Relaxed structures: P63/mmc InSe(0001) on Fm-3m Rb2PtCl6(111)

3 cells of InSe(0001) on 1 of Rb2PtCl6(111), with [01-10] along [10-1]; the film is strained by −0.2% and −0.2% in the plane and +0.2% along its normal. The learned potential PET-MAD placed the film on the substrate, for up to three pairs of terminations. DFT then relaxed up to 6 Å on each side of the interface, with the rest of the substrate held and the rest of the film rigid, and the same atoms of each slab alone.

The interface (24 Cl, 18 In, 4 Pt, 8 Rb and 18 Se atoms), relaxed in r2SCAN+rVV10:
72
Lattice="6.9548 0 0 -3.4774 6.0231 0 0 0 60.48" pbc="T T F"
Cl 1.659 0.958 7.606
Cl 5.301 0.956 7.606
Cl 3.479 4.114 7.604
Rb 0.005 4.013 7.709
Pt 0.004 0.002 8.947
Cl 0.001 1.897 10.317
Cl -1.833 5.077 10.316
Cl 1.839 5.073 10.314
Rb 3.481 2.01 10.415
Rb 0 0 13.257
Cl 3.477 0.103 13.33
Cl 1.828 2.96 13.33
Cl 5.127 2.96 13.33
Pt 3.477 2.008 14.677
Cl 1.828 1.055 16.023
Cl 5.127 1.055 16.023
Cl 3.477 3.913 16.023
Rb 0 4.015 16.096
Rb 3.477 2.008 18.936
Cl 0 2.111 19.008
Cl -1.65 4.968 19.008
Cl 1.65 4.968 19.008
Pt 0 4.015 20.355
Cl -1.65 3.063 21.702
Cl 1.65 3.063 21.702
Cl 0 5.92 21.702
Rb 0 0 21.775
Rb -0.002 4.013 24.625
Cl 1.634 0.946 24.688
Cl 5.312 0.944 24.686
Cl 3.475 4.13 24.687
Pt 3.472 6.022 26.063
Rb 3.471 2.006 27.215
Cl -0.007 1.912 27.397
Cl -1.827 5.067 27.399
Cl 1.815 5.065 27.396
Se -0.015 4.015 30.561
Se 3.463 6.022 30.586
Se 3.463 2.007 30.668
In -1.133 2.007 31.871
In 2.283 4.05 31.871
In -1.193 5.988 31.871
In 5.783 2.01 34.656
In 2.299 4.016 34.656
In -1.174 6.019 34.656
Se 6.939 0 35.925
Se 3.462 2.007 35.925
Se -0.016 4.015 35.925
Se 2.305 0.001 39.062
Se 5.782 2.008 39.062
Se 2.305 4.016 39.062
In 6.941 0.001 40.335
In 3.464 2.008 40.335
In -0.014 4.016 40.335
In 6.939 0.003 43.127
In 3.462 2.01 43.127
In -0.016 4.018 43.127
Se 2.303 0.003 44.4
Se 5.78 2.01 44.4
Se 2.303 4.018 44.4
Se 6.939 0.004 47.54
Se 3.461 2.012 47.54
Se -0.016 4.02 47.54
In 2.302 0.004 48.811
In 5.78 2.012 48.811
In 2.302 4.02 48.811
In 2.31 0 51.607
In 5.788 2.007 51.607
In 2.31 4.015 51.607
Se 3.47 2.006 52.881
Se -0.007 4.014 52.881
Se 3.47 6.021 52.881

The strained slab of P63/mmc InSe(0001) alone (18 In and 18 Se atoms), relaxed in r2SCAN+rVV10:
36
Lattice="6.9548 0 0 -3.4774 6.0231 0 0 0 35.84" pbc="T T F"
Se 3.467 2.004 6.771
Se -0.01 4.011 6.772
Se 3.467 6.02 6.772
In 5.785 2.005 8.048
In 2.308 4.011 8.048
In -1.17 6.019 8.048
In 2.3 0 10.842
In 5.778 2.007 10.842
In 2.3 4.016 10.842
Se 6.937 0 12.112
Se 3.459 2.008 12.112
Se -0.018 4.016 12.112
Se 2.302 0.001 15.249
Se 5.78 2.009 15.249
Se 2.302 4.017 15.249
In 6.939 0.001 16.523
In 3.461 2.009 16.523
In -0.016 4.016 16.523
In 6.936 0.003 19.314
In 3.459 2.011 19.314
In -0.019 4.019 19.314
Se 2.3 0.003 20.587
Se 5.778 2.011 20.587
Se 2.3 4.019 20.587
Se 6.936 0.005 23.727
Se 3.458 2.013 23.727
Se -0.019 4.02 23.727
In 2.3 0.005 24.998
In 5.777 2.013 24.998
In 2.3 4.02 24.998
In 2.308 0 27.794
In 5.785 2.008 27.794
In 2.308 4.016 27.794
Se 3.468 2.006 29.069
Se -0.01 4.014 29.069
Se 3.468 6.022 29.069
